Relaxed crystal structures

Lu2Au (Pnma), relaxed in r2SCAN:
{"group": "Pnma", "cell": {"a": 6.923, "b": 4.834, "c": 8.676}, "sites": [["Lu", "4c", 0.0152, 0.25, 0.1779], ["Lu", "4c", 0.1483, 0.25, 0.5784], ["Au", "4c", 0.2428, 0.25, 0.9007]]}

Mg2Au (Pnma), relaxed in r2SCAN:
{"group": "Pnma", "cell": {"a": 6.098, "b": 4.447, "c": 8.403}, "sites": [["Mg", "4c", 0.0389, 0.25, 0.1997], ["Mg", "4c", 0.1709, 0.25, 0.5619], ["Au", "4c", 0.2268, 0.25, 0.8839]]}

Na2Au (Pnma), relaxed in r2SCAN:
{"group": "Pnma", "cell": {"a": 6.35, "b": 4.824, "c": 9.339}, "sites": [["Na", "4c", 0.057, 0.25, 0.1945], ["Na", "4c", 0.1787, 0.25, 0.5559], ["Au", "4c", 0.2152, 0.25, 0.8733]]}

KNaAu (Pnma), relaxed in r2SCAN:
{"group": "Pnma", "cell": {"a": 8.237, "b": 4.772, "c": 9.406}, "sites": [["K", "4c", 0.028, 0.25, 0.1741], ["Na", "4c", 0.1378, 0.25, 0.5642], ["Au", "4c", 0.2722, 0.25, 0.8738]]}

RbNaAu (Pnma), relaxed in r2SCAN:
{"group": "Pnma", "cell": {"a": 8.539, "b": 4.905, "c": 9.524}, "sites": [["Rb", "4c", 0.0254, 0.25, 0.1716], ["Na", "4c", 0.134, 0.25, 0.5634], ["Au", "4c", 0.2785, 0.25, 0.8738]]}

NaLiAu (Pnma), relaxed in PBE:
{"group": "Pnma", "cell": {"a": 7.237, "b": 4.408, "c": 7.99}, "sites": [["Na", "4c", 0.0109, 0.25, 0.1824], ["Li", "4c", 0.1526, 0.25, 0.5724], ["Au", "4c", 0.2899, 0.25, 0.8906]]}

NaLiAu (Pnma), relaxed in r2SCAN:
{"group": "Pnma", "cell": {"a": 7.201, "b": 4.347, "c": 7.849}, "sites": [["Na", "4c", 0.0107, 0.25, 0.1825], ["Li", "4c", 0.1509, 0.25, 0.5733], ["Au", "4c", 0.2878, 0.25, 0.8918]]}

K2Au (Pnma), relaxed in r2SCAN:
{"group": "Pnma", "cell": {"a": 8.511, "b": 5.111, "c": 10.51}, "sites": [["K", "4c", 0.0262, 0.25, 0.1707], ["K", "4c", 0.1494, 0.25, 0.5667], ["Au", "4c", 0.2539, 0.25, 0.8742]]}

CsKAu (Pnma), relaxed in r2SCAN:
{"group": "Pnma", "cell": {"a": 9.188, "b": 5.312, "c": 10.636}, "sites": [["Cs", "4c", 0.0292, 0.25, 0.1697], ["K", "4c", 0.1409, 0.25, 0.5662], ["Au", "4c", 0.2659, 0.25, 0.8753]]}

RbKAu (Pnma), relaxed in r2SCAN:
{"group": "Pnma", "cell": {"a": 8.886, "b": 5.185, "c": 10.596}, "sites": [["Rb", "4c", 0.0251, 0.25, 0.1717], ["K", "4c", 0.1468, 0.25, 0.567], ["Au", "4c", 0.2657, 0.25, 0.8741]]}

CsRbAu (Pnma), relaxed in r2SCAN:
{"group": "Pnma", "cell": {"a": 9.249, "b": 5.494, "c": 10.962}, "sites": [["Cs", "4c", 0.0298, 0.25, 0.1692], ["Rb", "4c", 0.1432, 0.25, 0.5677], ["Au", "4c", 0.2555, 0.25, 0.8781]]}

CsKAu (Pnma), relaxed in LDA:
{"group": "Pnma", "cell": {"a": 8.676, "b": 5.07, "c": 10.16}, "sites": [["Cs", "4c", 0.0318, 0.25, 0.1694], ["K", "4c", 0.1413, 0.25, 0.5647], ["Au", "4c", 0.2602, 0.25, 0.8734]]}
